Relaxed structures from a DFT study of an adlayer of acac on Si-terminated CoSi2(111)

They can include metastable forms and reference structures, such as a clean host or a free molecule. Learned potentials proposed many of the starting structures, and made any amorphous part.

A slab (C5Co36H7O2Si72), relaxed in rev-vdW-DF2 with the first 54 atoms held:
122
Lattice="11.3475 0 0 -5.6737 9.8272 0 0 0 30" pbc="T T F"
Si 0 2.184 6
Si 3.783 2.184 6
Si 7.565 2.184 6
Si -1.891 5.46 6
Si 1.891 5.46 6
Si 5.674 5.46 6
Si -3.782 8.735 6
Si 0 8.735 6
Si 3.783 8.735 6
Co 1.891 1.092 6.772
Co 5.674 1.092 6.772
Co 9.456 1.092 6.772
Co 0 4.368 6.772
Co 3.783 4.368 6.772
Co 7.565 4.368 6.772
Co -1.891 7.643 6.772
Co 1.891 7.643 6.772
Co 5.674 7.643 6.772
Si 0 0 7.544
Si 3.783 0 7.544
Si 7.565 0 7.544
Si -1.891 3.276 7.544
Si 1.891 3.276 7.544
Si 5.674 3.276 7.544
Si -3.783 6.552 7.544
Si 0 6.552 7.544
Si 3.783 6.552 7.544
Si 1.891 1.092 9.088
Si 5.674 1.092 9.088
Si 9.456 1.092 9.088
Si 0 4.368 9.088
Si 3.783 4.368 9.088
Si 7.565 4.368 9.088
Si -1.891 7.643 9.088
Si 1.891 7.643 9.088
Si 5.674 7.643 9.088
Co 0 0 9.861
Co 3.783 0 9.861
Co 7.565 0 9.861
Co -1.891 3.276 9.861
Co 1.891 3.276 9.861
Co 5.674 3.276 9.861
Co -3.783 6.552 9.861
Co 0 6.552 9.861
Co 3.783 6.552 9.861
Si 0 2.184 10.633
Si 3.783 2.184 10.633
Si 7.565 2.184 10.633
Si -1.891 5.46 10.633
Si 1.891 5.46 10.633
Si 5.674 5.46 10.633
Si -3.782 8.735 10.633
Si 0 8.735 10.633
Si 3.783 8.735 10.633
Si -1.862 3.257 12.195
Si 1.923 3.255 12.194
Si 5.704 3.257 12.191
Si -3.747 6.533 12.179
Si 0.03 6.535 12.192
Si 3.804 6.532 12.178
Si -5.642 9.812 12.19
Si -1.853 9.806 12.19
Si 1.916 9.807 12.189
Co 3.813 2.162 12.937
Co 7.59 2.163 12.937
Co -1.861 5.442 12.947
Co 1.913 5.441 12.947
Co 5.7 5.442 12.949
Co -3.745 8.725 12.942
Co 0.029 8.717 12.938
Co 3.802 8.724 12.94
Co 0.027 2.164 12.951
Si 5.696 7.631 13.622
Si 1.917 1.082 13.711
Si 5.696 1.074 13.714
Si 9.475 1.081 13.71
Si 0.021 4.352 13.714
Si 3.804 4.356 13.688
Si 7.588 4.356 13.688
Si -1.87 7.626 13.71
Si 1.917 7.626 13.71
Si 3.809 2.165 15.249
Si 7.585 2.165 15.249
Si 0.024 8.717 15.249
Si 0.023 2.172 15.271
Si -1.857 5.444 15.27
Si 1.896 5.443 15.268
Si 5.695 5.45 15.288
Si -3.733 8.735 15.262
Si 3.781 8.733 15.26
Co 5.696 7.658 15.858
Co 1.922 1.088 16.023
Co 5.695 1.077 16.022
Co 9.468 1.085 16.02
Co 0.018 4.349 16.027
Co 3.794 4.352 15.975
Co 7.589 4.353 15.975
Co -1.872 7.625 16.014
Co 1.918 7.624 16.017
Si -5.656 9.824 16.64
Si 1.917 3.274 16.686
Si 5.687 3.273 16.661
Si 9.457 3.271 16.685
Si 0.017 6.55 16.699
Si 3.805 6.524 16.705
Si 7.572 6.529 16.702
Si -1.865 9.814 16.683
Si 1.897 9.815 16.684
O 4.344 6.588 18.371
O 7.1 6.581 18.386
H -2.501 8.392 19.183
H 2.584 8.393 19.165
C 4.459 7.424 19.367
C 6.971 7.424 19.376
C 5.714 7.809 19.859
C -3.114 7.93 19.981
C 3.192 7.928 19.964
H 2.598 7.079 20.34
H -2.522 7.082 20.363
H 5.711 8.485 20.713
H 3.363 8.649 20.771
H -3.29 8.654 20.784

A slab (C5Co36H7O2Si72), relaxed in rev-vdW-DF2 with the first 54 atoms held:
122
Lattice="11.3475 0 0 -5.6737 9.8272 0 0 0 30" pbc="T T F"
Si 0 2.184 6
Si 3.783 2.184 6
Si 7.565 2.184 6
Si -1.891 5.46 6
Si 1.891 5.46 6
Si 5.674 5.46 6
Si -3.782 8.735 6
Si 0 8.735 6
Si 3.783 8.735 6
Co 1.891 1.092 6.772
Co 5.674 1.092 6.772
Co 9.456 1.092 6.772
Co 0 4.368 6.772
Co 3.783 4.368 6.772
Co 7.565 4.368 6.772
Co -1.891 7.643 6.772
Co 1.891 7.643 6.772
Co 5.674 7.643 6.772
Si 0 0 7.544
Si 3.783 0 7.544
Si 7.565 0 7.544
Si -1.891 3.276 7.544
Si 1.891 3.276 7.544
Si 5.674 3.276 7.544
Si -3.783 6.552 7.544
Si 0 6.552 7.544
Si 3.783 6.552 7.544
Si 1.891 1.092 9.088
Si 5.674 1.092 9.088
Si 9.456 1.092 9.088
Si 0 4.368 9.088
Si 3.783 4.368 9.088
Si 7.565 4.368 9.088
Si -1.891 7.643 9.088
Si 1.891 7.643 9.088
Si 5.674 7.643 9.088
Co 0 0 9.861
Co 3.783 0 9.861
Co 7.565 0 9.861
Co -1.891 3.276 9.861
Co 1.891 3.276 9.861
Co 5.674 3.276 9.861
Co -3.783 6.552 9.861
Co 0 6.552 9.861
Co 3.783 6.552 9.861
Si 0 2.184 10.633
Si 3.783 2.184 10.633
Si 7.565 2.184 10.633
Si -1.891 5.46 10.633
Si 1.891 5.46 10.633
Si 5.674 5.46 10.633
Si -3.782 8.735 10.633
Si 0 8.735 10.633
Si 3.783 8.735 10.633
Si -1.857 3.264 12.188
Si 1.929 3.264 12.195
Si 5.701 3.261 12.184
Si -3.762 6.529 12.195
Si 0.038 6.532 12.196
Si 3.813 6.526 12.195
Si -5.637 9.808 12.188
Si -1.861 9.823 12.195
Si 1.92 9.807 12.188
Co 0.035 2.169 12.928
Co 7.595 2.168 12.921
Co -1.865 5.448 12.935
Co -3.752 8.719 12.939
Co 0.024 8.723 12.935
Co 3.814 8.715 12.927
Co 3.814 2.187 12.954
Co 1.931 5.438 12.961
Co 5.688 5.433 12.954
Si 1.924 1.084 13.712
Si 5.699 1.09 13.715
Si 9.488 1.076 13.684
Si 7.583 4.35 13.713
Si 0.022 4.356 13.709
Si -1.867 7.632 13.718
Si 1.914 7.634 13.707
Si 5.699 7.622 13.71
Si 3.805 4.356 13.79
Si 0.017 2.168 15.231
Si 7.628 2.151 15.199
Si -1.892 5.445 15.249
Si 3.807 8.735 15.23
Si 0.015 8.751 15.249
Si 3.825 2.193 15.273
Si 1.933 5.438 15.277
Si 5.69 5.421 15.274
Si -3.759 8.726 15.254
Co 1.92 1.077 16.014
Co 5.703 1.131 16.031
Co 9.494 1.073 15.991
Co 7.552 4.329 16.027
Co 0.005 4.375 16.012
Co -1.868 7.634 16.03
Co 1.89 7.642 16.008
Co 5.704 7.631 16.011
Co 3.78 4.37 16.145
Si 3.786 6.644 16.639
Si 1.814 3.231 16.651
Si -1.873 3.261 16.665
Si -3.759 6.527 16.676
Si 0.003 6.554 16.694
Si -5.653 9.818 16.704
Si -1.855 9.824 16.677
Si 1.914 9.825 16.668
Si 6.147 3.007 17.184
O 4.72 3.832 17.975
O 6.91 2.602 18.75
H 3.26 5.789 19.115
H 2.389 4.264 19.152
C 4.506 4.068 19.259
C 3.256 4.79 19.59
C 6.576 2.942 19.954
C 5.407 3.658 20.237
H 3.129 4.894 20.674
H 8.511 2.994 20.823
H 7.698 1.431 20.946
C 7.536 2.518 21.013
H 5.177 3.896 21.273
H 7.188 2.782 22.018

A slab (C5Co36H7O2Si72), relaxed in rev-vdW-DF2 with the first 54 atoms held:
122
Lattice="11.3475 0 0 -5.6737 9.8272 0 0 0 30" pbc="T T F"
Si 0 2.184 6
Si 3.783 2.184 6
Si 7.565 2.184 6
Si -1.891 5.46 6
Si 1.891 5.46 6
Si 5.674 5.46 6
Si -3.782 8.735 6
Si 0 8.735 6
Si 3.783 8.735 6
Co 1.891 1.092 6.772
Co 5.674 1.092 6.772
Co 9.456 1.092 6.772
Co 0 4.368 6.772
Co 3.783 4.368 6.772
Co 7.565 4.368 6.772
Co -1.891 7.643 6.772
Co 1.891 7.643 6.772
Co 5.674 7.643 6.772
Si 0 0 7.544
Si 3.783 0 7.544
Si 7.565 0 7.544
Si -1.891 3.276 7.544
Si 1.891 3.276 7.544
Si 5.674 3.276 7.544
Si -3.783 6.552 7.544
Si 0 6.552 7.544
Si 3.783 6.552 7.544
Si 1.891 1.092 9.088
Si 5.674 1.092 9.088
Si 9.456 1.092 9.088
Si 0 4.368 9.088
Si 3.783 4.368 9.088
Si 7.565 4.368 9.088
Si -1.891 7.643 9.088
Si 1.891 7.643 9.088
Si 5.674 7.643 9.088
Co 0 0 9.861
Co 3.783 0 9.861
Co 7.565 0 9.861
Co -1.891 3.276 9.861
Co 1.891 3.276 9.861
Co 5.674 3.276 9.861
Co -3.783 6.552 9.861
Co 0 6.552 9.861
Co 3.783 6.552 9.861
Si 0 2.184 10.633
Si 3.783 2.184 10.633
Si 7.565 2.184 10.633
Si -1.891 5.46 10.633
Si 1.891 5.46 10.633
Si 5.674 5.46 10.633
Si -3.782 8.735 10.633
Si 0 8.735 10.633
Si 3.783 8.735 10.633
Si -1.855 3.253 12.19
Si 1.919 3.259 12.192
Si 5.706 3.259 12.194
Si -3.755 6.532 12.189
Si 0.032 6.53 12.179
Si 3.812 6.536 12.195
Si -5.646 9.816 12.189
Si -1.865 9.818 12.178
Si 1.922 9.81 12.191
Co 0.028 2.169 12.939
Co 3.808 2.175 12.947
Co 7.598 2.169 12.937
Co -1.865 5.433 12.942
Co 1.92 5.442 12.947
Co -3.765 8.724 12.939
Co 0.027 8.721 12.948
Co 3.811 8.724 12.938
Co 5.703 5.446 12.951
Si -1.871 7.631 13.62
Si 1.917 1.079 13.709
Si 5.694 1.079 13.687
Si 9.481 1.081 13.713
Si 0.025 4.359 13.711
Si 3.805 4.357 13.714
Si 7.585 4.351 13.711
Si 1.911 7.63 13.69
Si 5.691 7.633 13.71
Si 0.024 2.174 15.249
Si 7.592 2.171 15.249
Si 3.805 8.727 15.249
Si 3.797 2.188 15.269
Si -1.868 5.419 15.262
Si 1.92 5.438 15.27
Si 5.693 5.446 15.271
Si -3.785 8.739 15.26
Si 0.017 8.722 15.288
Co -1.897 7.619 15.856
Co 1.917 1.08 16.014
Co 5.691 1.09 15.974
Co 9.477 1.081 16.021
Co 7.581 4.344 16.022
Co 0.023 4.362 16.017
Co 3.805 4.362 16.027
Co 1.912 7.629 15.978
Co 5.682 7.637 16.02
Si -3.774 6.54 16.639
Si 0.011 0.002 16.682
Si -1.87 3.26 16.682
Si 1.898 3.263 16.699
Si 5.686 3.255 16.685
Si 0.018 6.559 16.707
Si 3.784 6.554 16.686
Si -1.859 9.822 16.702
Si 1.898 9.817 16.661
O -0.279 6.95 18.389
O -1.654 9.344 18.375
H 1.579 0.152 19.153
H -1.002 4.531 19.169
C -1.085 6.639 19.369
C -2.331 8.821 19.362
C -2.049 7.537 19.846
C -0.906 5.288 19.97
C -3.4 9.669 19.957
H 2.717 0.772 20.349
H 0.121 5.19 20.358
H -2.646 7.199 20.692
H -1.628 5.082 20.768
H -3.953 9.156 20.753

A slab (C5Co36H7O2Si72), relaxed in rev-vdW-DF2 with the first 54 atoms held:
122
Lattice="11.3475 0 0 -5.6737 9.8272 0 0 0 30" pbc="T T F"
Si 0 2.184 6
Si 3.783 2.184 6
Si 7.565 2.184 6
Si -1.891 5.46 6
Si 1.891 5.46 6
Si 5.674 5.46 6
Si -3.782 8.735 6
Si 0 8.735 6
Si 3.783 8.735 6
Co 1.891 1.092 6.772
Co 5.674 1.092 6.772
Co 9.456 1.092 6.772
Co 0 4.368 6.772
Co 3.783 4.368 6.772
Co 7.565 4.368 6.772
Co -1.891 7.643 6.772
Co 1.891 7.643 6.772
Co 5.674 7.643 6.772
Si 0 0 7.544
Si 3.783 0 7.544
Si 7.565 0 7.544
Si -1.891 3.276 7.544
Si 1.891 3.276 7.544
Si 5.674 3.276 7.544
Si -3.783 6.552 7.544
Si 0 6.552 7.544
Si 3.783 6.552 7.544
Si 1.891 1.092 9.088
Si 5.674 1.092 9.088
Si 9.456 1.092 9.088
Si 0 4.368 9.088
Si 3.783 4.368 9.088
Si 7.565 4.368 9.088
Si -1.891 7.643 9.088
Si 1.891 7.643 9.088
Si 5.674 7.643 9.088
Co 0 0 9.861
Co 3.783 0 9.861
Co 7.565 0 9.861
Co -1.891 3.276 9.861
Co 1.891 3.276 9.861
Co 5.674 3.276 9.861
Co -3.783 6.552 9.861
Co 0 6.552 9.861
Co 3.783 6.552 9.861
Si 0 2.184 10.633
Si 3.783 2.184 10.633
Si 7.565 2.184 10.633
Si -1.891 5.46 10.633
Si 1.891 5.46 10.633
Si 5.674 5.46 10.633
Si -3.782 8.735 10.633
Si 0 8.735 10.633
Si 3.783 8.735 10.633
Si -1.862 3.265 12.189
Si 1.92 3.269 12.178
Si 5.706 3.26 12.192
Si -3.747 6.529 12.19
Si 0.029 6.534 12.193
Si 3.816 6.534 12.194
Si -5.645 9.808 12.189
Si -1.856 9.806 12.179
Si 1.922 9.813 12.194
Co 0.02 2.175 12.942
Co 3.812 2.171 12.944
Co 7.594 2.175 12.938
Co -1.863 5.444 12.94
Co 5.708 5.444 12.938
Co 1.92 5.45 12.946
Co -3.753 8.709 12.944
Co 0.031 8.719 12.946
Co 3.812 8.722 12.947
Si 1.914 1.081 13.613
Si 5.694 1.08 13.695
Si 9.474 1.082 13.706
Si 0.027 4.357 13.709
Si 3.804 4.354 13.694
Si 7.591 4.358 13.72
Si -1.864 7.633 13.71
Si 1.914 7.633 13.713
Si 5.695 7.627 13.708
Si -0.002 2.193 15.267
Si 3.802 2.171 15.281
Si 7.588 2.181 15.25
Si 5.704 5.443 15.251
Si -1.863 5.452 15.253
Si 1.911 5.463 15.269
Si -3.755 8.69 15.268
Si 0.033 8.717 15.27
Si 3.803 8.722 15.264
Co 1.882 1.063 15.842
Co 5.698 1.082 15.985
Co 9.464 1.088 16.013
Co 0.029 4.361 16.013
Co 3.803 4.364 15.983
Co 7.592 4.361 16.032
Co -1.862 7.638 16.015
Co 1.919 7.639 16.025
Co 5.693 7.617 16.017
Si 5.677 9.811 16.622
Si 3.797 0.004 16.704
Si 7.572 0.002 16.683
Si -1.87 3.277 16.695
Si 1.917 3.265 16.703
Si 5.686 3.268 16.67
Si -3.755 6.544 16.696
Si 0.015 6.544 16.701
Si 3.797 6.533 16.685
O 3.459 0.394 18.382
O 2.084 2.764 18.377
H 6.039 0.204 19.155
H 3.191 5.101 19.154
C 4.073 0.889 19.422
C 2.814 3.053 19.42
C 5.241 0.123 19.926
C 2.723 4.448 19.922
C 3.706 2.124 19.971
H 1.671 4.764 19.993
H -0.677 8.88 20.002
H 5.625 0.504 20.879
H 4.246 2.44 20.863
H 3.238 4.594 20.878

A slab (C5Co36H7O2Si72), relaxed in rev-vdW-DF2 with the first 54 atoms held:
122
Lattice="11.3475 0 0 -5.6737 9.8272 0 0 0 30" pbc="T T F"
Si 0 2.184 6
Si 3.783 2.184 6
Si 7.565 2.184 6
Si -1.891 5.46 6
Si 1.891 5.46 6
Si 5.674 5.46 6
Si -3.782 8.735 6
Si 0 8.735 6
Si 3.783 8.735 6
Co 1.891 1.092 6.772
Co 5.674 1.092 6.772
Co 9.456 1.092 6.772
Co 0 4.368 6.772
Co 3.783 4.368 6.772
Co 7.565 4.368 6.772
Co -1.891 7.643 6.772
Co 1.891 7.643 6.772
Co 5.674 7.643 6.772
Si 0 0 7.544
Si 3.783 0 7.544
Si 7.565 0 7.544
Si -1.891 3.276 7.544
Si 1.891 3.276 7.544
Si 5.674 3.276 7.544
Si -3.783 6.552 7.544
Si 0 6.552 7.544
Si 3.783 6.552 7.544
Si 1.891 1.092 9.088
Si 5.674 1.092 9.088
Si 9.456 1.092 9.088
Si 0 4.368 9.088
Si 3.783 4.368 9.088
Si 7.565 4.368 9.088
Si -1.891 7.643 9.088
Si 1.891 7.643 9.088
Si 5.674 7.643 9.088
Co 0 0 9.861
Co 3.783 0 9.861
Co 7.565 0 9.861
Co -1.891 3.276 9.861
Co 1.891 3.276 9.861
Co 5.674 3.276 9.861
Co -3.783 6.552 9.861
Co 0 6.552 9.861
Co 3.783 6.552 9.861
Si 0 2.184 10.633
Si 3.783 2.184 10.633
Si 7.565 2.184 10.633
Si -1.891 5.46 10.633
Si 1.891 5.46 10.633
Si 5.674 5.46 10.633
Si -3.782 8.735 10.633
Si 0 8.735 10.633
Si 3.783 8.735 10.633
Si -1.858 3.262 12.188
Si 1.929 3.263 12.195
Si 5.701 3.26 12.184
Si -3.763 6.528 12.195
Si 0.038 6.529 12.196
Si 3.812 6.525 12.195
Si -5.638 9.806 12.188
Si -1.861 9.822 12.195
Si 1.919 9.805 12.188
Co 0.034 2.167 12.927
Co 7.594 2.167 12.921
Co -1.866 5.446 12.935
Co -3.752 8.718 12.939
Co 0.024 8.72 12.935
Co 3.814 8.713 12.927
Co 3.814 2.185 12.954
Co 1.93 5.437 12.961
Co 5.688 5.431 12.954
Si 1.923 1.082 13.711
Si 5.699 1.087 13.713
Si 9.487 1.074 13.684
Si 7.581 4.348 13.713
Si 0.021 4.354 13.708
Si -1.868 7.63 13.717
Si 1.913 7.632 13.708
Si 5.698 7.62 13.712
Si 3.805 4.355 13.791
Si 7.627 2.147 15.199
Si 0.015 2.165 15.23
Si -1.894 5.441 15.248
Si 0.014 8.746 15.248
Si 3.806 8.731 15.23
Si 3.825 2.19 15.274
Si 1.933 5.435 15.278
Si 5.689 5.419 15.273
Si -3.761 8.722 15.254
Co 1.919 1.074 16.013
Co 5.702 1.125 16.027
Co 9.493 1.071 15.991
Co 7.55 4.326 16.028
Co 0.003 4.371 16.01
Co -1.87 7.63 16.03
Co 1.889 7.638 16.01
Co 5.703 7.628 16.013
Co 3.78 4.369 16.145
Si 1.814 3.228 16.645
Si 3.785 6.642 16.646
Si -1.875 3.258 16.667
Si -3.76 6.524 16.676
Si 0.001 6.55 16.694
Si -5.654 9.815 16.704
Si -1.856 9.821 16.676
Si 1.914 9.821 16.666
Si 6.145 3.003 17.181
O 4.72 3.827 17.973
O 6.891 2.563 18.745
H 2.335 4.176 19.132
H 3.217 5.695 19.137
C 4.449 3.964 19.26
C 3.201 4.688 19.592
C 6.482 2.772 19.955
C 5.294 3.455 20.242
H 3.058 4.766 20.675
H 7.446 1.131 20.899
H 8.389 2.625 20.884
C 7.372 2.224 21.019
H 5.012 3.599 21.282
H 7.009 2.46 22.025

A slab (C10Co36H14O4Si72), relaxed in rev-vdW-DF2 with the first 54 atoms held:
136
Lattice="11.3475 0 0 -5.6737 9.8272 0 0 0 30" pbc="T T F"
Si 0 2.184 6
Si 3.783 2.184 6
Si 7.565 2.184 6
Si -1.891 5.46 6
Si 1.891 5.46 6
Si 5.674 5.46 6
Si -3.782 8.735 6
Si 0 8.735 6
Si 3.783 8.735 6
Co 1.891 1.092 6.772
Co 5.674 1.092 6.772
Co 9.456 1.092 6.772
Co 0 4.368 6.772
Co 3.783 4.368 6.772
Co 7.565 4.368 6.772
Co -1.891 7.643 6.772
Co 1.891 7.643 6.772
Co 5.674 7.643 6.772
Si 0 0 7.544
Si 3.783 0 7.544
Si 7.565 0 7.544
Si -1.891 3.276 7.544
Si 1.891 3.276 7.544
Si 5.674 3.276 7.544
Si -3.783 6.552 7.544
Si 0 6.552 7.544
Si 3.783 6.552 7.544
Si 1.891 1.092 9.088
Si 5.674 1.092 9.088
Si 9.456 1.092 9.088
Si 0 4.368 9.088
Si 3.783 4.368 9.088
Si 7.565 4.368 9.088
Si -1.891 7.643 9.088
Si 1.891 7.643 9.088
Si 5.674 7.643 9.088
Co 0 0 9.861
Co 3.783 0 9.861
Co 7.565 0 9.861
Co -1.891 3.276 9.861
Co 1.891 3.276 9.861
Co 5.674 3.276 9.861
Co -3.783 6.552 9.861
Co 0 6.552 9.861
Co 3.783 6.552 9.861
Si 0 2.184 10.633
Si 3.783 2.184 10.633
Si 7.565 2.184 10.633
Si -1.891 5.46 10.633
Si 1.891 5.46 10.633
Si 5.674 5.46 10.633
Si -3.782 8.735 10.633
Si 0 8.735 10.633
Si 3.783 8.735 10.633
Si -1.867 3.269 12.191
Si 1.907 3.265 12.17
Si 5.707 3.256 12.175
Si -3.746 6.531 12.188
Si 0.025 6.536 12.191
Si 3.806 6.551 12.178
Si -5.652 9.807 12.189
Si -1.86 9.804 12.177
Si 1.913 9.811 12.194
Co 0.013 2.173 12.949
Co 7.591 2.173 12.945
Co -1.864 5.451 12.942
Co 5.706 5.45 12.938
Co -3.755 8.707 12.935
Co 0.022 8.715 12.949
Co 3.808 2.167 12.96
Co 1.911 5.454 12.964
Co 3.805 8.729 12.962
Si 1.908 1.074 13.609
Si 3.807 4.36 13.571
Si 5.693 1.081 13.68
Si 9.468 1.085 13.714
Si 0.016 4.356 13.707
Si 7.582 4.358 13.699
Si -1.871 7.638 13.722
Si 1.911 7.635 13.713
Si 5.688 7.627 13.69
Si -1.879 5.464 15.25
Si 3.795 2.131 15.31
Si -0.021 2.189 15.27
Si 7.59 2.173 15.266
Si 1.865 5.481 15.303
Si 5.695 5.452 15.267
Si -3.768 8.692 15.251
Si 0.018 8.716 15.268
Si 3.784 8.742 15.289
Co 1.864 1.055 15.846
Co 3.766 4.348 15.785
Co 5.696 1.08 15.963
Co 9.46 1.094 16.035
Co -0.004 4.363 16.016
Co 7.577 4.362 15.996
Co 1.906 7.643 16.026
Co 5.674 7.629 15.986
Co -1.882 7.653 16.04
Si 1.902 3.253 16.62
Si 5.677 9.811 16.646
Si 3.79 0.022 16.716
Si 7.555 0.003 16.692
Si 5.67 3.273 16.661
Si 9.447 3.288 16.691
Si 3.791 6.525 16.68
Si 7.569 6.541 16.667
Si -0.007 6.55 16.708
O 2.203 2.95 18.321
O 5.312 3.619 18.342
O 3.533 0.48 18.399
O 3.928 5.99 18.355
H -0.203 3.646 19.143
H 5.119 8.306 19.096
H 7.876 3.425 19.152
H -3.041 7.934 19.177
C 1.538 2.458 19.336
C 2.694 0.22 19.367
C 5.904 4.097 19.402
C 4.668 6.275 19.394
C 1.77 1.167 19.829
C 7.065 3.32 19.909
C 0.516 3.359 19.937
C 4.616 7.682 19.871
H 3.576 8.04 19.918
H 6.826 2.247 19.952
C 5.541 5.333 19.954
C -2.88 8.687 19.973
H 0.994 4.298 20.261
H -1.856 8.518 20.343
H 1.164 0.867 20.684
H -0.015 2.899 20.779
H 5.121 7.825 20.834
H -3.6 8.534 20.786
H 7.43 3.678 20.88
H 6.078 5.64 20.852

A slab (C10Co36H14O4Si72), relaxed in rev-vdW-DF2 with the first 54 atoms held:
136
Lattice="11.3475 0 0 -5.6737 9.8272 0 0 0 30" pbc="T T F"
Si 0 2.184 6
Si 3.783 2.184 6
Si 7.565 2.184 6
Si -1.891 5.46 6
Si 1.891 5.46 6
Si 5.674 5.46 6
Si -3.782 8.735 6
Si 0 8.735 6
Si 3.783 8.735 6
Co 1.891 1.092 6.772
Co 5.674 1.092 6.772
Co 9.456 1.092 6.772
Co 0 4.368 6.772
Co 3.783 4.368 6.772
Co 7.565 4.368 6.772
Co -1.891 7.643 6.772
Co 1.891 7.643 6.772
Co 5.674 7.643 6.772
Si 0 0 7.544
Si 3.783 0 7.544
Si 7.565 0 7.544
Si -1.891 3.276 7.544
Si 1.891 3.276 7.544
Si 5.674 3.276 7.544
Si -3.783 6.552 7.544
Si 0 6.552 7.544
Si 3.783 6.552 7.544
Si 1.891 1.092 9.088
Si 5.674 1.092 9.088
Si 9.456 1.092 9.088
Si 0 4.368 9.088
Si 3.783 4.368 9.088
Si 7.565 4.368 9.088
Si -1.891 7.643 9.088
Si 1.891 7.643 9.088
Si 5.674 7.643 9.088
Co 0 0 9.861
Co 3.783 0 9.861
Co 7.565 0 9.861
Co -1.891 3.276 9.861
Co 1.891 3.276 9.861
Co 5.674 3.276 9.861
Co -3.783 6.552 9.861
Co 0 6.552 9.861
Co 3.783 6.552 9.861
Si 0 2.184 10.633
Si 3.783 2.184 10.633
Si 7.565 2.184 10.633
Si -1.891 5.46 10.633
Si 1.891 5.46 10.633
Si 5.674 5.46 10.633
Si -3.782 8.735 10.633
Si 0 8.735 10.633
Si 3.783 8.735 10.633
Si -1.863 3.271 12.188
Si 1.913 3.273 12.176
Si 5.7 3.274 12.173
Si -3.748 6.532 12.191
Si 0.027 6.537 12.192
Si 3.807 6.537 12.194
Si -5.653 9.812 12.19
Si -1.868 9.805 12.171
Si 1.924 9.808 12.179
Co 0.015 2.181 12.936
Co 7.595 2.18 12.939
Co -1.859 5.448 12.941
Co 1.91 5.452 12.949
Co 5.702 5.453 12.945
Co 3.804 2.178 12.956
Co -3.761 8.712 12.95
Co 0.026 8.717 12.966
Co 3.809 8.721 12.96
Si 1.905 1.085 13.608
Si 5.697 1.088 13.574
Si 9.467 1.085 13.691
Si 0.025 4.357 13.722
Si 3.802 4.36 13.679
Si 7.585 4.359 13.698
Si -1.874 7.632 13.709
Si 1.912 7.636 13.712
Si 5.69 7.63 13.713
Si -1.862 5.44 15.25
Si -0.012 2.192 15.252
Si 3.761 2.196 15.307
Si 7.586 2.18 15.268
Si 1.9 5.461 15.268
Si 5.695 5.462 15.264
Si -3.771 8.687 15.271
Si 0.02 8.679 15.304
Si 3.806 8.71 15.288
Co 1.863 1.064 15.844
Co 5.661 1.068 15.788
Co 9.459 1.08 15.987
Co 0.03 4.348 16.042
Co 3.799 4.374 15.961
Co 7.581 4.362 15.995
Co -1.882 7.617 16.017
Co 1.913 7.637 16.024
Co 5.69 7.626 16.035
Si 3.777 0.005 16.619
Si 11.346 -0.001 16.645
Si 7.555 0.01 16.678
Si -1.888 3.271 16.67
Si 1.929 3.261 16.717
Si 5.68 3.266 16.663
Si -3.768 6.526 16.69
Si 0.007 6.532 16.706
Si 3.788 6.529 16.693
O 3.682 0.396 18.326
O 5.806 2.77 18.34
O 7.167 0.386 18.357
O 2.205 2.78 18.392
H 9.765 0.254 19.104
H 6.931 5.088 19.135
H -0.305 3.187 19.163
H -2.597 7.795 19.159
C 2.92 0.071 19.34
C 7.782 0.886 19.397
C 1.557 2.189 19.361
C 6.518 3.047 19.398
C 1.916 0.917 19.828
C 8.972 0.135 19.878
C 6.433 4.445 19.896
H 5.385 4.78 19.937
C -2.482 8.566 19.948
H 3.085 8.884 19.928
C 7.405 2.115 19.953
C 0.427 2.956 19.962
H 0.789 3.93 20.327
H -1.428 8.512 20.267
H 1.353 0.544 20.684
H 9.348 0.503 20.841
H -0.066 2.412 20.776
H -3.142 8.341 20.794
H 7.94 2.428 20.85
H 6.926 4.586 20.866
